Relaxed surfaces of Pd3Te4 (C2/m)

Miller indices refer to the conventional cell with roughly a = 13.2 Å, b = 4.2 Å, c = 7.0 Å, beta = 121.5°. A slab's termination, or an adsorbate's site, needn't be the most stable one. Unless it was free, the lattice is the bulk crystal's, which may come from another functional.

A (110) slab (12 Pd and 16 Te atoms), relaxed in r2SCAN+rVV10:
28
Lattice="6.8936 0 0 -3.407 6.0436 0 0 0 28.8395" pbc="T T F"
Te 0.941 0.703 7.293
Te -1.554 3.47 7.842
Pd 3.041 2.203 7.856
Pd 5.565 0.966 8.698
Te 1.913 4.27 8.96
Pd -2.487 5.294 9.597
Te 3.23 0.753 10.051
Te -0.112 1.373 11.087
Pd 2.105 2.953 11.328
Te 4.518 4.139 12.002
Pd 4.367 1.454 12.454
Te 0.872 4.799 12.906
Pd 3.285 6.022 13.486
Te 1.984 1.585 13.867
Te 5.517 2.041 14.973
Pd 0.809 3.648 15.354
Te 3.222 4.871 15.933
Pd 3.134 2.172 16.386
Te -0.424 5.531 16.838
Pd 5.396 0.674 17.512
Te 0.72 2.253 17.753
Te 4.272 2.874 18.788
Pd -0.312 4.376 19.243
Te 2.182 5.4 19.879
Pd 1.937 2.66 20.142
Te 2.162 0.156 20.997
Pd 4.461 1.423 20.983
Te -0.333 2.923 21.546

A (10-2) slab (21 Pd and 28 Te atoms), relaxed in r2SCAN+rVV10:
49
Lattice="4.1633 0 0 0 23.3971 0 0 0 25.6931" pbc="T T F"
Te 2.082 3.592 7.142
Te 0 15.586 7.471
Te 2.082 6.339 7.642
Pd 2.082 17.277 8.234
Te 0 18.935 8.208
Pd 0 2.707 8.594
Te 0 9.716 8.581
Te 2.082 21.78 8.811
Pd 2.082 14.568 9.045
Pd 0 7.04 9.125
Pd 0 23.381 9.659
Te 2.082 1.667 10.056
Te 0 13.289 10.086
Pd 2.082 9.121 10.177
Pd 0 20.598 10.378
Te 0 4.664 10.496
Te 2.082 16.697 10.8
Pd 2.082 6.398 11.273
Te 0 8.166 11.689
Te 2.082 19.583 11.782
Pd 0 15.445 11.907
Pd 2.082 3.636 11.996
Te 2.082 11.01 12.208
Te 0 22.633 12.248
Pd 0 12.713 12.847
Te 0 2.793 13.445
Te 2.082 14.416 13.485
Pd 2.082 21.79 13.697
Pd 0 9.981 13.786
Te 2.082 5.843 13.911
Te 0 17.259 14.004
Pd 2.082 19.027 14.42
Te 2.082 8.729 14.893
Te 0 20.762 15.198
Pd 0 4.828 15.315
Pd 2.082 16.305 15.516
Te 2.082 0.361 15.637
Te 0 12.137 15.608
Pd 0 2.045 16.034
Pd 2.082 10.858 16.648
Pd 0 18.385 16.568
Te 2.082 3.646 16.882
Te 0 15.709 17.112
Pd 0 22.718 17.099
Te 0 6.491 17.485
Pd 2.082 8.148 17.459
Te 2.082 19.086 18.052
Te 0 9.84 18.222
Te 2.082 21.833 18.551

A (311) slab (15 Pd and 20 Te atoms), relaxed in r2SCAN+rVV10:
35
Lattice="8.1249 0 0 0.2417 9.0625 0 0 0 23.9595" pbc="T T F"
Te 6.494 9.053 7.204
Te 2.059 0.241 7.349
Te 2.37 5.665 7.646
Pd 4.384 7.547 7.615
Pd 2.163 3.011 7.838
Te 6.352 5.798 7.809
Pd 0.327 7.419 7.84
Te 8.155 2.958 9.332
Te 4.208 2.91 9.489
Pd 6.269 1.067 9.672
Pd 4.292 5.674 9.779
Pd 2.046 1.155 9.986
Te 4.348 8.457 10.195
Te 0.441 8.308 10.365
Te 2.175 5.729 11.473
Te 6.276 5.683 11.709
Pd 0.239 3.896 11.832
Pd 6.4 8.436 11.98
Pd 4.194 3.913 12.127
Te 6.282 2.126 12.251
Te 2.258 2.08 12.486
Te 4.234 8.564 13.594
Te 0.327 8.415 13.765
Pd 2.387 6.654 13.973
Pd 0.141 2.135 14.18
Pd 6.289 6.742 14.288
Te 0.225 4.9 14.47
Te 4.403 4.851 14.627
Pd 4.106 0.391 16.12
Pd 2.27 4.798 16.122
Te 6.206 2.011 16.151
Pd 0.049 0.262 16.344
Te 2.063 2.144 16.314
Te 2.374 7.569 16.61
Te 6.306 7.819 16.755

A (11-1) slab (12 Pd and 16 Te atoms), relaxed in r2SCAN+rVV10:
28
Lattice="6.8936 0 0 -2.1499 6.5963 0 0 0 27.4589" pbc="T T F"
Te 2.422 0.608 7.242
Te 4.914 4.126 7.256
Pd 0.323 4.794 8.341
Pd -2.088 6.57 8.468
Pd 4.521 1.796 8.58
Te 0.099 2.434 9.492
Te 2.431 5.877 9.513
Te 3.248 2.495 10.817
Te -0.995 5.631 10.813
Pd 5.765 3.117 11.827
Pd 3.339 0.1 12.009
Pd 3.508 4.945 11.961
Te 5.799 0.769 13.123
Te 1.107 4.117 13.108
Te 2.067 0.656 14.336
Te 4.609 3.905 14.351
Pd 4.527 1.326 15.45
Pd 2.208 3.077 15.498
Pd -0.049 4.905 15.632
Te -0.183 2.391 16.646
Te 2.468 5.527 16.642
Te 3.285 2.145 17.946
Te -1.276 5.588 17.967
Pd 1.195 6.226 18.879
Pd 0.91 1.452 18.991
Pd 5.393 3.228 19.118
Te 5.444 0.818 20.217
Te 0.802 3.896 20.203

A (310) slab (12 Pd and 16 Te atoms), relaxed in r2SCAN+rVV10:
28
Lattice="6.9772 0 0 -3.4448 8.3858 0 0 0 24.5529" pbc="T T F"
Te 6.007 1.927 7.434
Te 1.004 6.773 7.921
Pd 0.145 4.208 8.039
Te 2.713 3.627 8.086
Pd 3.575 1.049 8.292
Te 0.97 0.255 8.837
Pd 3.464 6.176 8.79
Te -1.314 5.234 9.851
Pd -0.046 7.473 10.413
Te 4.576 1.5 10.747
Pd 3.408 4.005 10.782
Te 2.362 6.508 11.329
Pd 0.085 0.597 11.422
Te 1.046 3.082 11.813
Te -1.133 8.05 12.74
Pd 3.272 2.149 13.131
Te 4.528 4.624 13.224
Te 5.758 1.246 13.806
Pd 3.482 7.127 13.771
Pd -0.041 3.659 14.14
Te 1.227 5.898 14.702
Te 2.387 2.491 15.716
Pd 3.426 4.956 15.763
Pd -0.218 1.697 16.261
Pd -0.233 6.924 16.514
Te -2.801 7.505 16.467
Te -1.091 4.359 16.632
Te 4.328 0.819 17.119

A (21-1) slab (21 Pd and 28 Te atoms), relaxed in r2SCAN+rVV10:
49
Lattice="8.1249 0 0 -2.058 11.7641 0 0 0 26.1475" pbc="T T F"
Te 5.871 11.027 7.458
Te 2.03 11.115 7.487
Pd 6.089 1.12 8.299
Te 3.849 2.581 8.524
Te 0.14 2.656 8.585
Te 5.685 6.411 8.724
Pd 6.004 3.869 8.928
Te 1.764 5.715 8.889
Pd 3.928 9.996 8.95
Pd -0.091 10.428 9.037
Pd -0.166 7.49 9.706
Te 1.864 9.139 10.349
Te 6.034 9.266 10.38
Pd -0.065 4.638 10.51
Pd 3.962 5.118 10.451
Te 1.648 0.722 10.693
Te 5.854 0.378 10.889
Pd 3.834 2.21 11.268
Te 5.92 3.881 11.89
Te 1.959 4.024 12.119
Pd 1.632 11.147 12.153
Te 3.751 7.034 12.334
Te -0.265 6.779 12.385
Pd 5.931 11.447 12.365
Pd 5.825 8.632 13.074
Pd 5.72 5.818 13.783
Te -0.225 10.231 13.814
Te 3.79 10.486 13.762
Te 3.624 1.477 14.028
Pd 1.893 6.118 13.994
Te 7.789 1.62 14.258
Pd 1.749 3.29 14.879
Te -0.271 5.123 15.258
Te 3.935 4.779 15.454
Pd 5.648 0.863 15.637
Pd 1.622 0.382 15.697
Te 5.617 7.999 15.767
Te 1.662 8.126 15.799
Pd 3.691 9.775 16.441
Pd 3.616 6.836 17.111
Pd 7.704 1.631 17.22
Pd -0.403 7.269 17.197
Te 1.762 11.55 17.259
Te 5.965 10.854 17.424
Te 5.443 2.844 17.563
Te 1.734 2.92 17.623
Pd -0.506 4.381 17.848
Te 1.496 6.15 18.661
Te 5.779 6.237 18.689

A (31-2) slab (12 Pd and 16 Te atoms), relaxed in r2SCAN+rVV10:
28
Lattice="6.9378 0 0 0.887 9.0222 0 0 0 25.0327" pbc="T T F"
Te 4.515 0.088 7.566
Te 0.639 6.269 8.5
Pd 2.457 1.449 8.583
Te 7.05 2.654 8.712
Pd 7.774 8.973 8.869
Pd 5.278 7.226 9.384
Te 3.536 3.526 9.659
Te 3.086 8.418 10.172
Pd 1.197 4.525 10.585
Pd 5.757 2.923 11.235
Te 5.657 0.233 11.277
Te 5.76 5.689 11.427
Pd 3.273 1.436 11.642
Te 2.086 6.331 12.414
Te 1.105 2.682 12.618
Pd 6.855 7.578 13.391
Te 4.368 3.324 13.606
Pd 4.372 6.09 13.797
Te 4.471 8.78 13.755
Pd 1.993 4.488 14.447
Te 0.105 0.595 14.861
Te 6.592 5.487 15.374
Pd 4.85 1.787 15.649
Pd 2.355 0.041 16.164
Te 3.079 6.359 16.32
Pd 7.671 7.564 16.45
Te 2.551 2.745 16.533
Te 5.613 8.926 17.466

A (11-2) slab (12 Pd and 16 Te atoms), relaxed in r2SCAN+rVV10:
28
Lattice="6.8936 0 0 -0.8927 9.0555 0 0 0 23.7416" pbc="T T F"
Te 3.624 3.919 7.198
Pd 3.616 1.291 7.557
Te 2.836 7.704 7.565
Pd 1.411 3.058 8.308
Te 5.596 7.19 8.338
Te 5.934 1.899 8.655
Pd 5.621 4.561 8.881
Pd 1.449 7.517 9.836
Te 2.362 1.195 9.895
Te 1.082 4.908 10.088
Pd 5.877 8.849 10.456
Pd 4.77 1.679 11.184
Te 4.412 4.336 11.321
Te 3.607 7.85 11.462
Te 0.244 7.266 12.28
Te 0.331 1.725 12.421
Pd -0.027 4.382 12.558
Pd 4.867 6.267 13.286
Te 3.662 1.152 13.654
Te 2.382 4.866 13.846
Pd 2.402 7.599 13.905
Pd 6.017 1.499 14.86
Te 5.703 4.161 15.087
Pd 3.333 3.002 15.434
Te 5.149 7.926 15.404
Pd 1.128 4.77 16.184
Te 1.015 7.411 16.177
Te 1.12 2.141 16.544

A (11-2) slab (18 Pd and 24 Te atoms), relaxed in r2SCAN+rVV10:
42
Lattice="6.8936 0 0 -0.8927 9.0555 0 0 0 28.9502" pbc="T T F"
Te 3.654 3.891 7.145
Pd 3.625 1.268 7.543
Te 2.858 7.695 7.596
Pd 1.42 3.033 8.239
Te 5.625 7.22 8.391
Te 5.927 1.889 8.677
Pd 5.662 4.563 8.816
Te 2.318 1.123 9.82
Pd 1.45 7.5 9.857
Te 1.139 4.875 10.021
Pd 5.904 8.911 10.555
Pd 4.624 1.639 11.238
Te 4.458 4.307 11.202
Te 3.593 7.863 11.483
Pd 0.025 4.437 12.44
Te 0.209 7.242 12.368
Te 0.162 1.743 12.586
Pd 4.742 6.09 13.3
Te 3.375 1.28 13.618
Te 2.316 4.865 13.926
Pd 2.417 7.687 13.981
Pd 5.813 1.439 14.969
Te 5.914 4.261 15.024
Te 4.855 7.846 15.332
Pd 3.488 3.036 15.65
Te 1.175 7.383 16.364
Pd 1.312 4.689 16.51
Te 1.127 1.884 16.582
Te 4.637 1.263 17.468
Te 3.772 4.819 17.748
Pd 3.606 7.487 17.712
Pd 2.327 0.215 18.395
Te 0.198 4.251 18.93
Pd -0.113 1.626 19.093
Te 5.913 8.003 19.13
Pd 2.569 4.563 20.134
Te 2.303 7.237 20.274
Te 2.606 1.906 20.559
Pd -0.084 6.093 20.711
Te 5.372 1.431 21.354
Pd 4.606 7.858 21.407
Te 4.576 5.235 21.805

A (22-1) slab (18 Pd and 24 Te atoms), relaxed in r2SCAN+rVV10:
42
Lattice="6.8936 0 0 1.3367 12.0134 0 0 0 26.8697" pbc="T T F"
Te 5.717 5.915 7.354
Te 3.566 2.978 8.217
Pd 0.929 7.238 8.299
Te 3.294 8.323 8.688
Pd 3.407 5.665 8.768
Pd 5.849 3.933 9.097
Te 2.485 11.721 9.151
Te 1.074 5.224 9.97
Te 6.755 8.88 10.003
Pd 3.259 1.137 10.149
Pd 7.075 11.504 10.538
Te 5.68 2.089 10.913
Pd 2.395 9.626 10.897
Te 4.549 5.567 11.221
Te 4.67 11.022 11.743
Pd 6.82 6.931 11.883
Te 2.013 2.469 12.101
Pd 2.145 5.126 12.575
Pd 4.475 3.425 12.923
Te 2.356 7.809 12.857
Te 1.344 11.12 13.05
Te 6.602 4.865 13.82
Pd 2.134 0.546 13.947
Te 5.589 8.176 14.013
Pd 5.801 10.859 14.295
Te 4.596 1.503 14.768
Pd 1.125 9.054 14.987
Te 3.275 4.963 15.127
Te 3.397 10.417 15.649
Te 0.929 1.883 15.957
Pd 5.55 6.358 15.973
Pd 0.871 4.481 16.332
Pd 3.349 2.835 16.721
Te 1.191 7.105 16.866
Te 6.872 10.761 16.9
Te 5.46 4.264 17.718
Pd 0.76 0.038 17.773
Pd 4.539 10.32 18.102
Te 4.651 7.662 18.182
Pd 7.017 8.747 18.571
Te 3.043 0.993 18.653
Te 2.229 10.07 19.516

A (011) slab (21 Pd and 28 Te atoms), relaxed in r2SCAN+rVV10 with the first 16 atoms held:
49
Lattice="8.1249 0 0 2.2085 11.7368 0 0 0 26.1301" pbc="T T F"
Pd 1.855 1.503 11.317
Pd 6.103 1.677 11.487
Te 10.265 11.531 12.116
Te 6.191 11.728 12.171
Pd 1.967 4.255 12.254
Te 8.076 8.52 12.338
Te 4.002 8.716 12.393
Pd 5.955 6.834 13.021
Pd 2.078 7.008 13.192
Te 4.031 5.125 13.821
Te 8.083 5.321 13.876
Te 1.842 2.114 14.043
Pd 6.067 9.586 13.959
Te 5.894 2.31 14.098
Pd 7.847 0.428 14.726
Pd 3.97 0.601 14.897
Te 2.109 4.201 7.402
Te 6.027 4.155 7.359
Pd 10.297 11.632 7.664
Pd 4.028 2.498 8.02
Pd 8.156 2.713 8.307
Te 2.051 0.927 8.689
Te 6.071 1.016 8.739
Te 2.038 9.311 8.73
Te 6.208 9.541 8.9
Pd 4.108 5.246 8.973
Pd 8.125 7.835 9.561
Pd 4.171 8.079 9.826
Te 6.135 6.287 10.34
Te 2.115 6.369 10.35
Pd 8.208 10.629 10.538
Te 3.971 3.185 10.779
Te 7.958 3.488 10.843
Te 8.197 10.361 15.373
Te 4.067 10.676 15.418
Pd 7.942 3.214 15.637
Te 5.906 7.46 15.876
Te 1.898 7.567 15.885
Pd 3.876 5.776 16.375
Pd 8.006 6.009 16.628
Pd 3.935 8.66 17.238
Te 1.826 4.33 17.29
Te 6.006 4.396 17.345
Te 7.821 1.192 17.495
Te 3.906 1.263 17.509
Pd 8.023 11.183 17.878
Pd 4.036 11.478 18.047
Te 2.062 9.834 18.828
Te 5.913 9.785 18.788
